Relaxed surfaces of CsGeI3 (P212121)

Miller indices refer to the conventional cell with roughly a = 10.4 Å, b = 4.5 Å, c = 17.6 Å. A slab's termination, or an adsorbate's site, needn't be the most stable one. Unless it was free, the lattice is the bulk crystal's, which may come from another functional.

A (011) slab (12 Cs, 12 Ge and 36 I atoms), relaxed in r2SCAN:
60
Lattice="10.3394 0 0 0 18.2283 0 0 0 31.3976" pbc="T T F"
I 7.986 0.148 8.333
Ge 6.65 16.031 8.299
I 2.36 10.933 8.842
I 8.459 14.526 9.666
I 6.961 5.357 9.877
Ge 3.712 13.034 9.932
I 4.888 16.555 10.321
I 0.182 7.264 10.449
Cs 0.781 17.307 10.45
Cs 4.085 7.927 10.614
Cs 9.505 10.914 11.112
Cs 6.241 1.891 11.417
I 5.425 11.644 11.534
I 10.181 2.623 11.709
I 1.873 13.719 11.842
Ge 8.678 5.921 11.95
I 3.426 4.469 12.399
I 7.269 8.145 12.943
Ge 6.776 14.73 12.873
I 8.172 17.137 13.209
I 3.035 0.488 13.389
I 2.177 9.558 13.625
Ge 1.626 2.899 13.785
I 8.584 13.155 14.233
Ge 3.578 11.776 14.623
I 6.941 3.921 14.768
I 4.981 15.026 14.963
I 0.209 5.829 15.165
Cs 0.938 15.895 15.221
Cs 4.238 6.751 15.438
Cs 9.408 9.531 15.959
Cs 6.108 0.387 16.176
I 5.379 10.453 16.232
I 10.151 1.256 16.435
I 1.772 12.361 16.629
Ge 8.747 4.506 16.774
I 3.415 3.127 17.164
Ge 6.796 13.383 17.613
I 7.347 6.724 17.772
I 8.205 15.794 18.009
I 3.002 17.374 18.189
Ge 1.607 1.552 18.525
I 2.099 8.137 18.455
I 8.596 11.813 18.999
Ge 3.509 10.361 19.447
I 7.043 2.563 19.555
I 5.011 13.659 19.688
I 0.256 4.638 19.863
Cs 1.072 14.391 19.981
Cs 4.335 5.368 20.285
Cs 9.255 8.355 20.783
I 5.351 9.018 20.949
Cs 5.95 17.203 20.948
I 10.057 17.956 21.076
Ge 8.882 3.248 21.466
I 1.791 10.925 21.521
I 3.29 1.756 21.732
I 7.53 5.349 22.556
Ge 1.48 0.251 23.099
I 2.816 16.134 23.064

A (011) slab (12 Cs, 12 Ge and 36 I atoms), relaxed in r2SCAN with the first 24 atoms held:
60
Lattice="10.3394 0 0 0 18.2283 0 0 0 30.1904" pbc="T T F"
I 7.348 9.335 12.447
I 8.161 0.171 12.626
I 2.992 1.775 12.877
I 2.178 10.839 13.057
Ge 1.61 4.195 13.23
I 8.549 14.421 13.755
Ge 3.56 13.097 13.999
I 6.96 5.206 14.12
I 4.945 16.29 14.342
I 0.225 7.111 14.578
Cs 0.903 17.186 14.639
Cs 4.267 8.032 14.784
Cs 9.437 10.845 15.407
Cs 6.073 1.691 15.551
I 5.395 11.766 15.612
I 10.115 2.587 15.849
I 1.79 13.671 16.071
Ge 8.729 5.78 16.192
I 3.379 4.456 16.435
Ge 6.78 14.682 16.96
I 7.348 8.038 17.134
I 8.161 17.102 17.313
I 2.992 0.477 17.564
I 2.178 9.542 17.744
I 2.842 3.074 8.294
I 2.32 12.2 8.324
Ge 1.592 5.19 9.395
I 6.944 6.468 9.499
I 8.496 15.678 9.458
Ge 3.653 14.357 9.559
Cs 4.223 9.443 10.01
Cs 0.965 18.182 9.979
I 0.256 8.334 10.075
I 4.799 17.441 10.055
Cs 6.049 2.746 10.632
Cs 9.513 12.209 10.606
I 10.123 3.792 11.009
I 5.471 12.957 11.079
I 3.421 5.675 11.471
Ge 8.64 7.061 11.613
I 1.849 14.777 11.574
Ge 6.866 16.048 11.802
Ge 1.696 2.829 18.389
I 7.018 4.1 18.616
Ge 3.471 11.816 18.577
I 8.591 13.202 18.72
I 0.301 5.92 19.111
I 4.953 15.085 19.181
Cs 4.343 6.668 19.584
Cs 0.879 16.131 19.559
I 9.969 1.436 20.135
I 5.425 10.543 20.116
Cs 6.135 0.695 20.212
Cs 9.393 9.434 20.18
Ge 8.823 4.52 20.631
I 3.327 3.199 20.732
I 1.774 12.41 20.691
Ge 6.762 13.687 20.795
I 7.489 6.677 21.867
I 8.011 15.803 21.896

A (010) slab (12 Cs, 12 Ge and 36 I atoms), relaxed in r2SCAN:
60
Lattice="10.3394 0 0 0 17.5676 0 0 0 33.2153" pbc="T T F"
I 8.017 16.682 8.003
Ge 6.664 14.41 8.57
I 8.446 13.303 10.303
Cs 0.802 16.155 10.331
I 4.899 15.466 10.362
Cs 6.269 1.621 10.528
I 2.384 9.644 10.467
I 10.162 2.272 10.572
I 3.372 4.272 10.557
Ge 3.738 11.945 10.985
Ge 1.656 3.171 12.397
I 1.891 13.11 12.641
Cs 9.533 10.193 12.663
I 3.073 0.758 12.754
I 5.447 11.024 12.905
I 0.154 6.395 13.01
Cs 4.113 7.218 12.959
I 8.157 16.776 13.03
I 6.9 4.437 13.18
Ge 6.772 14.369 13.35
Ge 8.71 5.58 14.932
I 8.605 13.218 15.055
I 7.315 8.006 15.19
I 4.986 15.198 15.299
Cs 0.945 16.16 15.303
I 2.161 9.588 15.436
Cs 6.097 1.442 15.517
I 10.129 2.358 15.515
I 3.387 4.324 15.624
Ge 3.575 11.999 15.804
Ge 1.595 3.215 17.411
I 1.783 13.108 17.591
Cs 9.413 10.225 17.699
I 5.381 11.142 17.7
I 3.009 0.804 17.779
I 0.184 6.415 17.916
Cs 4.225 7.376 17.913
I 8.195 16.79 18.025
I 6.904 4.434 18.16
Ge 6.8 14.364 18.284
Ge 8.737 5.585 19.866
I 8.609 13.22 20.036
I 7.352 7.992 20.185
I 5.016 15.179 20.205
I 10.062 2.24 20.31
Cs 1.057 16.001 20.257
I 2.097 9.542 20.461
Cs 5.976 1.409 20.553
I 3.279 4.326 20.575
Ge 3.514 11.954 20.818
Ge 1.432 3.161 22.231
I 5.347 11.056 22.644
I 2.786 0.86 22.748
Cs 9.24 10.405 22.688
I 1.797 13.056 22.658
I 7.063 4.519 22.912
I 0.271 6.682 22.853
Cs 4.368 7.371 22.885
Ge 8.846 5.626 24.645
I 7.492 7.899 25.212

A (012) slab (12 Cs, 12 Ge and 36 I atoms), relaxed in r2SCAN:
60
Lattice="10.3394 0 0 0 20.0805 0 0 0 28.7624" pbc="T T F"
I 7.002 10.504 8.005
I 2.349 16.103 8.311
Cs 6.242 6.887 8.861
I 0.211 12.176 9.033
Ge 6.559 1.039 9.096
I 10.177 7.234 9.309
Cs 4.108 12.8 9.359
I 7.864 3.37 9.646
Ge 3.682 17.907 9.864
I 8.478 19.445 10.018
Ge 8.714 10.523 10.174
I 3.393 9.087 10.282
I 3.202 4.964 10.367
Cs 9.494 15.556 10.517
I 5.41 16.206 11.114
I 4.881 0.993 11.23
Cs 0.856 1.973 11.325
Ge 1.689 7.141 11.3
I 7.294 12.448 11.659
I 1.833 18.128 11.866
I 6.918 7.979 12.522
I 2.159 13.649 12.659
Cs 6.103 4.248 13.102
Ge 6.784 18.843 13.163
I 0.195 9.694 13.35
I 10.14 5.003 13.501
Cs 4.211 10.524 13.807
I 8.147 1.018 14.102
I 8.599 16.971 14.074
Ge 3.561 15.56 14.154
Ge 8.731 8.054 14.608
I 2.978 2.516 14.661
I 3.429 6.643 14.689
Cs 9.381 13.091 14.955
I 4.97 18.611 15.261
I 5.365 13.92 15.412
Ge 1.614 4.771 15.599
Cs 0.933 19.366 15.66
I 7.329 9.965 16.103
I 1.749 15.635 16.241
I 7.003 5.487 16.896
I 2.124 11.166 17.104
Cs 6.026 1.56 17.437
I 10.051 2.54 17.533
Ge 6.858 16.473 17.463
I 0.24 7.408 17.648
Cs 4.324 8.058 18.246
I 8.372 18.651 18.395
I 8.562 14.527 18.48
Ge 3.544 13.092 18.588
I 3.308 4.169 18.744
Ge 8.852 5.707 18.898
I 2.694 0.164 19.116
Cs 9.278 10.814 19.403
I 5.008 16.38 19.454
Ge 1.389 2.495 19.666
I 5.381 11.438 19.73
Cs 1.072 16.727 19.902
I 7.519 7.511 20.452
I 1.832 13.11 20.758

A (110) slab (12 Cs, 12 Ge and 36 I atoms), relaxed in r2SCAN with the first 20 atoms held:
60
Lattice="11.4261 0 0 0 17.5676 0 0 0 28.9655" pbc="T T F"
I 7.77 4.444 12.591
I 2.449 9.59 12.669
Ge 7.518 14.335 12.704
I 8.898 16.762 13.015
I 3.495 4.339 13.267
Cs 10.124 10.222 13.406
Ge 3.569 12.017 13.534
I 5.044 15.186 13.651
I 11.06 6.402 14.065
Ge 1.109 3.233 14.183
Cs 5.981 1.439 14.31
I 1.183 13.123 14.449
I 7.206 7.978 14.701
I 2.229 0.806 15.047
Ge 8.586 5.551 15.012
I 8.334 13.228 15.125
Cs 3.312 7.345 15.742
I 4.416 11.165 16.043
I 9.618 2.381 16.074
Cs 10.723 16.129 16.375
I 9.809 4.568 8.188
I 4.806 9.703 8.175
Ge 9.236 14.371 8.404
I 10.76 16.588 8.429
Cs 1.065 10.08 8.971
I 5.352 4.325 9.116
Ge 5.667 12.055 9.268
I 6.959 15.397 9.454
Cs 8.109 1.549 9.821
I 1.732 6.389 9.763
I 3.255 13.086 9.972
I 9.364 8.177 10.153
Ge 3.214 3.387 10.442
Ge 10.567 5.685 10.522
I 10.297 13.153 10.629
I 4.303 0.888 10.842
Cs 5.571 7.48 11.186
I 0.171 2.342 11.787
I 6.429 11.199 11.778
Cs 1.372 16.072 11.801
I 5.723 4.455 16.843
I 0.228 9.619 17.086
Ge 5.423 14.344 17.157
I 6.802 16.789 17.372
I 1.476 4.42 17.869
Cs 7.829 10.3 17.867
Ge 1.426 12.031 18.019
I 2.971 15.236 18.053
Cs 3.856 1.442 18.642
Ge 10.291 3.106 18.64
I 8.94 6.397 18.56
I 10.483 13.172 18.943
I 5.041 7.804 19.236
Ge 6.507 5.376 19.295
I 0.106 0.75 19.484
I 6.216 13.341 19.609
I 7.674 2.385 20.118
Cs 1.192 7.524 20.067
I 2.31 11.12 20.409
Cs 8.549 16.196 20.65
